Relaxed structures from a DFT study of an O vacancy near the interface of amorphous HfO2 on amorphous InGaZn4O7

They can include metastable forms and reference structures, such as a clean host or a free molecule. Learned potentials proposed many of the starting structures, and made any amorphous part.

A periodic cell (Ga22Hf80In22O313Zn88), relaxed in HSE06:
525
Lattice="11 11 0 -11 11 0 0 0 26.5684" pbc="T T T"
O -6.604 8.611 0.119
O 4.398 8.611 0.138
O -0.053 7.111 0.544
O -0.047 18.114 0.542
O 2.953 17.479 0.649
O 2.947 6.49 0.655
In 1.471 2.512 0.847
In 1.476 13.511 0.847
O -4.222 8.964 0.912
O 6.785 8.968 0.905
O -1.28 9.493 0.881
O -1.278 20.5 0.876
Zn 0.167 10.782 1.05
Zn -3.659 7.096 1.1
Zn -3.643 18.102 1.103
Zn 0.166 21.788 1.058
O -4.829 5.538 1.316
O -4.828 16.55 1.306
Zn -8.133 8.373 1.421
Zn 2.861 8.375 1.429
Zn -5.091 12.788 1.417
Zn 5.911 12.784 1.416
O 1.284 4.472 1.462
O -9.131 9.967 1.497
O 1.869 9.97 1.502
O -5.837 10.976 1.505
O 5.161 10.973 1.509
O 1.295 15.474 1.462
In -3.011 10.504 1.566
In 7.993 10.508 1.565
O -0.124 1.58 2.038
Zn 4.427 6.034 1.956
O -0.121 12.58 2.021
Zn 4.426 17.035 1.963
Zn -0.836 7.911 2.178
Zn -7.674 11.071 2.165
Zn 3.325 11.075 2.169
Zn -0.814 18.933 2.173
O -3.167 12.427 2.282
O 7.837 12.423 2.298
Zn -5.461 9.162 2.493
Zn 5.545 9.158 2.48
O -8.362 12.878 2.467
O 2.633 12.879 2.476
O -5.571 14.222 2.598
O 5.414 14.214 2.591
O -2.099 4.112 2.701
Zn -4.079 4.365 2.705
O -2.081 15.123 2.658
Zn -4.06 15.373 2.675
Ga -1.686 2.354 2.791
O -2.573 7.23 2.785
Ga -1.685 13.36 2.752
O -2.548 18.246 2.777
O -6.763 7.819 2.864
O 4.252 7.814 2.891
Zn 1.462 5.165 3.21
Zn 1.5 16.178 3.203
O 3.452 5.423 3.58
O -3.957 9.959 3.579
O 7.049 9.951 3.571
O 3.476 16.432 3.618
Zn 1.005 1.85 3.722
O 0.11 6.512 3.657
Zn 0.993 12.862 3.723
In -7.251 14.222 3.723
In 3.754 14.214 3.738
O 0.141 17.514 3.657
O -0.761 9.176 3.93
O -0.719 20.183 3.921
O -7.016 10.594 4.021
O 3.983 10.598 4.024
In -1.951 5.692 4.133
In -1.916 16.702 4.096
O 1.741 3.532 4.44
Zn -2.799 8.646 4.399
Zn 8.247 8.696 4.422
Zn -5.222 11.233 4.412
Zn 5.785 11.21 4.411
O 1.746 14.542 4.436
O -1.02 1.892 4.533
O 2.167 8.393 4.545
O -1.04 12.894 4.497
O -3.907 4.88 4.628
Ga 3.571 7.067 4.555
O -3.866 15.889 4.592
Ga 3.645 18.074 4.584
O 2.204 19.362 4.605
Zn -0.881 10.955 4.721
Zn 10.159 10.952 4.749
Ga 0.393 7.958 4.771
Ga 0.417 18.958 4.777
O -5.981 13.097 5.044
O -9.716 11.322 5.112
O 1.266 11.322 5.098
O 5.033 13.081 5.052
Ga -8.258 10.047 5.188
Ga 2.721 10.054 5.169
Zn -4.608 14.377 5.46
Zn 6.382 14.369 5.511
O -2.709 7.187 5.674
O -5.936 7.413 5.698
O -2.696 18.21 5.661
O 4.95 7.278 5.818
Zn 1.079 4.683 5.935
O -0.941 4.957 5.866
Zn 1.059 15.69 5.917
O -0.944 15.972 5.853
Zn -1.406 3.068 6.148
Zn -4.47 6.158 6.081
O 8.894 10.409 6.109
O -2.114 10.462 6.126
Zn -1.428 14.075 6.097
Zn -4.37 17.158 6.053
O 2.356 6.145 6.169
O 2.378 17.094 6.293
O 5.998 10.824 6.4
O -5.009 10.894 6.405
O 0.073 7.948 6.578
O 0.084 18.947 6.577
Ga 1.192 1.381 6.66
Ga 1.19 12.347 6.663
O -3.235 13.452 6.741
Zn -5.647 9.012 6.761
Zn 4.679 12.306 6.777
Zn -6.34 12.38 6.794
O 7.781 13.414 6.753
O -5.591 15.536 6.839
Zn 5.283 8.967 6.86
O -7.698 9.521 6.9
O 3.267 9.506 6.881
Ga 7.677 11.496 6.948
O 0.469 13.993 6.926
O 5.377 15.536 6.907
O 0.524 3.042 6.992
Ga -3.331 11.547 6.953
Zn 4.04 5.822 7.144
In -1.52 6.546 7.328
In -1.518 17.581 7.327
Zn -0.853 9.579 7.352
O -8.153 12.148 7.419
O 2.86 12.123 7.408
Zn -0.807 20.584 7.379
Zn 3.713 16.315 7.496
Zn 1.922 7.669 7.555
Zn 1.99 18.677 7.563
O 0.08 0.345 7.7
O 0.129 11.282 7.723
O -3.341 5.529 8.007
O -3.357 16.562 7.988
O 6.238 8.315 8.433
O -4.669 8.362 8.363
In -4.446 14.71 8.428
In 6.588 14.668 8.437
Ga -8.333 10.494 8.482
Ga 2.666 10.451 8.492
O 5.251 13.025 8.51
O -5.838 13.116 8.537
O -0.246 5.562 8.729
O 3.458 6.861 8.715
O -1.641 8.401 8.732
Zn 0.656 14.899 8.721
O -0.308 16.582 8.731
O -1.621 19.405 8.748
Zn 0.824 3.898 8.838
O 7.684 11.244 8.753
O -3.343 11.306 8.761
O 1.439 20.135 8.824
O 1.465 9.083 8.884
O 2.623 15.159 8.902
O 3.485 17.918 8.868
Zn 3.331 13.363 9.211
Zn -7.796 13.494 9.277
Ga 0.239 0.958 9.437
Zn -6.372 8.377 9.476
Ga 0.255 11.928 9.452
In -4.244 6.476 9.612
O 4.188 10.228 9.626
O -6.815 10.277 9.613
Zn 5.739 11.514 9.612
Zn -5.302 11.612 9.622
In -4.253 17.5 9.618
Zn 4.527 8.274 9.713
O -0.321 2.626 9.817
In 7.699 9.348 9.832
In -3.343 9.383 9.8
O -8.963 11.805 9.842
O 2.056 11.788 9.828
O -0.291 13.602 9.814
O -5.66 15.943 10.009
O 5.363 15.919 10.032
In 3.21 5.409 10.279
In -0.132 8.947 10.255
In -0.067 19.966 10.295
O -0.898 10.89 10.374
O 10.116 10.909 10.383
Zn -2.778 12.383 10.445
Zn 8.266 12.364 10.429
O 7.378 14.137 10.408
O -3.656 14.159 10.407
Ga -0.707 5.909 10.452
In 3.312 16.524 10.454
Ga -0.707 16.943 10.462
O -2.552 6.12 10.873
O -4.941 7.995 10.856
O 6.253 8.047 10.942
O -2.552 17.13 10.867
O 4.076 13.113 11.043
O 0.547 18.146 11.043
O 0.454 7.171 11.085
O -4.14 11.021 11.09
O 6.921 11.015 11.101
O -6.954 13.135 11.061
Zn -5.458 14.409 11.361
Zn 5.577 14.363 11.361
O 3.745 7.28 11.487
O -2.111 8.901 11.475
In -7.673 11.008 11.546
In 3.329 11.012 11.54
O -2.007 19.884 11.495
Zn -2.553 4.276 11.637
Zn -2.568 15.29 11.627
O -0.539 4.571 11.725
O -0.567 15.576 11.711
Zn -0.242 2.631 11.773
Zn -0.234 13.646 11.768
O -9.402 9.828 11.939
O 1.588 9.886 11.966
Zn 2.046 8.008 12.058
O 2.309 15.622 12.077
O 3.71 17.921 12.077
O 2.407 4.742 12.177
Zn -1.566 10.639 12.233
Zn 9.437 10.643 12.246
Zn 2.053 18.973 12.166
O -1.924 12.616 12.282
O 9.083 12.618 12.307
Zn 2.73 2.739 12.401
Zn 2.75 13.694 12.407
Zn -2.684 7.397 12.538
Zn -2.742 18.413 12.516
Ga -5.83 7.954 12.569
Ga 5.147 7.99 12.557
O -6.295 9.735 12.58
O 4.731 9.797 12.607
Zn -4.64 10.79 12.944
Zn 6.395 10.814 12.947
O 1.031 1.863 12.97
O 1.016 12.877 12.983
Zn 0.603 5.484 13.072
Zn 0.575 16.452 13.069
O -5.849 15.001 13.202
O 5.153 15.03 13.167
O -4.449 7.044 13.416
O 6.498 7.012 13.41
O -7.25 11.932 13.464
O 3.709 11.987 13.457
O -2.807 4.122 13.561
O -2.812 15.108 13.552
Zn 3.493 16.134 13.622
O 1.466 7.178 13.709
Zn -9.949 10.868 13.698
Zn 1.05 10.891 13.7
Zn 3.496 4.989 13.804
O -4.45 12.612 13.809
O 6.551 12.638 13.798
O 1.378 18.135 13.772
O -1.43 6.685 13.877
O -0.8 9.987 13.869
Ga -2.73 13.281 13.857
Ga 8.277 13.295 13.875
O -1.493 17.684 13.882
O -0.798 20.991 13.891
Zn -4.501 5.103 13.973
Zn -4.498 16.087 13.971
Zn -0.221 8.142 14.288
O -3.842 9.603 14.293
O 7.172 9.584 14.271
Zn -0.276 19.125 14.322
O 2.938 3.149 14.427
O 2.957 14.237 14.412
O -0.057 4.299 14.638
O 4.487 8.149 14.622
Zn -6.922 10.254 14.609
Zn 4.066 10.293 14.584
O -0.069 15.294 14.639
O -6.487 8.208 14.733
Hf -6.187 13.21 14.7
Hf 4.808 13.262 14.675
O -8.814 9.732 14.898
O 2.198 9.759 14.921
Hf 1.099 2.685 14.998
Hf 1.139 13.718 14.987
O -1.703 12.533 15.179
O 9.32 12.555 15.193
Hf -1.712 5.282 15.346
Hf -1.728 16.276 15.34
Hf 2.571 7.726 15.402
Hf -2.256 10.333 15.374
Hf 8.735 10.329 15.378
O 3.1 16.775 15.441
Hf 2.564 18.726 15.422
O 3.05 5.756 15.515
Hf 6.501 7.845 15.501
Hf -4.493 7.859 15.526
O -3.728 5.913 15.611
O -10.04 11.846 15.59
O 0.971 11.885 15.602
O -3.741 16.899 15.61
O -6.225 11.68 16.037
O 4.764 11.708 16.006
O 5.108 14.788 16.037
O 0.634 7.925 16.114
O -2.53 8.361 16.116
O -5.938 14.77 16.054
O -2.548 19.354 16.114
O -2.797 3.783 16.237
O -2.813 14.772 16.227
O 0.629 18.963 16.153
O 7.53 11.479 16.532
O -0.734 10.002 16.603
O -3.45 11.455 16.57
O -0.772 21.004 16.636
O 1.802 3.3 16.814
O 1.829 14.331 16.817
O 5.828 9.118 16.947
Hf -9.706 10.271 16.867
Hf 1.316 10.294 16.864
O -5.619 6.566 17.018
O 5.385 6.58 17.004
O -5.127 9.098 17.019
O -1.18 6.037 17.137
Hf 3.389 15.642 17.118
O -1.188 17.034 17.128
Hf 3.358 4.613 17.187
O -8.11 8.762 17.196
O 2.897 8.751 17.185
Hf -2.264 13.08 17.213
Hf 8.728 13.083 17.226
Hf -4.404 4.725 17.373
Hf -0.9 8.048 17.446
Hf -4.414 15.708 17.368
Hf -0.919 19.039 17.465
Hf 5.84 11.077 17.648
Hf -5.147 11.062 17.681
O -0.757 14.511 18.05
O -0.759 3.513 18.065
O -9.077 11.694 18.075
O 1.944 11.713 18.077
Hf -6.53 7.923 18.188
Hf 4.476 7.923 18.176
O -0.857 1.038 18.299
O -0.859 12.031 18.296
O -3.764 13.839 18.318
O 7.236 13.865 18.325
O 2.977 17.223 18.323
O 2.995 6.226 18.368
Hf 0.892 2.297 18.52
Hf 0.901 13.311 18.514
O -6.112 15.253 18.517
O 4.88 15.259 18.496
O 0.341 9.384 18.625
O 0.311 20.391 18.646
O -3.321 5.814 18.748
O -3.33 16.788 18.735
O -2.236 8.655 18.92
O -2.266 19.658 18.918
O -6.278 9.873 18.97
O 4.747 9.873 18.955
O -3.523 11.258 19.034
O 7.49 11.286 18.993
O 2.326 3.798 19.197
Hf -1.45 5.098 19.192
O -5.915 12.478 19.222
O 5.083 12.482 19.199
O 2.31 14.794 19.222
Hf -1.46 16.09 19.186
O 0.303 17.858 19.339
O 0.315 6.855 19.351
Hf -1.649 10.601 19.568
Hf 9.351 10.599 19.563
O -5.369 7.421 19.833
O 5.631 7.427 19.836
Hf 1.846 5.669 20.107
Hf -6.817 14.215 20.106
Hf 4.178 14.222 20.083
Hf 1.844 16.671 20.084
Hf -3.339 7.677 20.289
Hf 7.655 7.688 20.306
Hf -3.803 12.968 20.314
Hf 7.196 12.976 20.305
O -2.358 3.623 20.375
Hf 1.058 8.752 20.363
O -2.356 14.613 20.366
Hf 1.058 19.756 20.369
O 0.623 1.992 20.523
Hf 4.348 10.959 20.543
O 0.62 12.988 20.515
O -8.614 10.298 20.569
O 2.391 10.294 20.556
Hf -6.654 10.956 20.563
O 2.748 18.562 20.627
O -0.062 4.664 20.731
O 2.737 7.559 20.665
O -0.067 15.666 20.726
O -2.027 12.108 20.849
O 8.97 12.111 20.84
O -2.018 6.392 20.929
O -2.026 17.39 20.924
O -0.13 10.323 21.044
O -5.105 14.397 21.113
O 5.888 14.398 21.105
O -0.132 21.33 21.051
O 3.561 4.968 21.203
O -7.679 12.651 21.185
O 3.323 12.651 21.169
O 3.568 15.988 21.186
O -2.653 9.501 21.287
O 8.346 9.506 21.282
O -4.852 11.506 21.438
O 6.15 11.506 21.419
Hf -1.003 2.723 21.571
Hf -0.998 13.722 21.568
Hf -6.312 7.371 21.668
Hf 4.687 7.38 21.674
Hf -9.43 11.7 21.84
Hf 1.576 11.699 21.828
O -6.291 9.429 21.896
O 4.702 9.439 21.891
O -0.049 7.974 22.064
O -0.052 18.977 22.063
O -4.293 7.969 22.156
O 6.702 7.987 22.166
O 1.396 5.924 22.324
O 1.397 16.933 22.308
Hf -0.78 5.882 22.462
Hf -0.779 16.881 22.452
O -5.262 5.873 22.645
O 5.747 5.878 22.636
Hf -4.406 10.024 22.713
Hf 6.577 10.042 22.721
O -3.147 13.527 22.666
O 7.85 13.523 22.666
Hf -1.118 9.848 22.842
Hf -1.125 20.854 22.844
O -0.165 1.148 22.943
O -0.157 12.15 22.937
O 1.736 3.255 22.979
O -9.376 9.718 23.007
O 1.619 9.722 23
O 1.742 14.263 22.976
Hf -4.458 15.061 22.968
Hf 6.539 15.058 22.962
Hf 2.962 15.687 23.138
O -0.705 3.931 23.192
Hf 2.956 4.676 23.155
O -0.701 14.934 23.188
O -2.726 5.482 23.43
O 3.563 7.259 23.362
O -2.725 16.483 23.431
O 3.558 18.258 23.356
Hf 1.537 7.706 23.451
Hf 1.531 18.705 23.455
O -2.719 10.873 23.555
O 8.275 10.876 23.557
O -6.378 14.479 23.634
O 4.621 14.478 23.628
O -2.167 8.26 23.784
O -8.647 11.988 23.783
O 2.359 11.99 23.772
O -2.17 19.265 23.785
Hf -3.892 7.067 24.093
Hf -3.892 18.071 24.093
O -5.271 11.589 24.236
O 5.729 11.584 24.224
Hf 0.539 2.463 24.488
O -0.035 6.721 24.475
O -4.942 8.884 24.495
O 6.043 8.882 24.502
Hf 0.544 13.465 24.483
O -0.04 17.718 24.471
Hf -3.242 12.497 24.643
Hf 7.755 12.502 24.646
O -0.22 9.662 24.735
O -0.222 20.663 24.734
Hf 4.056 12.881 24.848
Zn -1.864 4.131 24.885
O 2.466 5.672 24.874
Hf -6.942 12.878 24.853
Zn -1.86 15.13 24.883
O 2.46 16.669 24.863
Hf -9.164 10.428 24.997
Hf 1.837 10.432 24.987
O -3.82 14.568 24.959
O 7.177 14.57 24.956
O -1.462 2.094 25.102
O -1.457 13.095 25.095
O 5.593 6.115 25.247
O -5.405 6.116 25.254
O 2.158 8.416 25.264
O 2.15 19.409 25.27
Hf -7.096 7.157 25.464
Hf 3.907 7.164 25.469
O 2.395 2.895 25.596
Hf -1.15 8.091 25.638
O 2.399 13.892 25.596
Hf -1.149 19.091 25.635
O -0.014 4.104 25.728
O -7.336 11.017 25.747
O 3.665 11.017 25.741
O -0.01 15.102 25.729
O -2.809 6.992 25.905
O -2.808 17.994 25.903
O 0.819 11.876 26.045
O 0.816 0.877 26.052
Hf -5.439 10.179 26.055
Hf 5.558 10.18 26.059
Zn -5.096 15.399 26.25
O -3.712 11.378 26.307
O 7.278 11.388 26.313
Zn 5.905 15.395 26.255
Hf 1.087 5.638 26.398
O -5.894 13.601 26.373
O 5.112 13.593 26.366
Hf 1.09 16.637 26.396
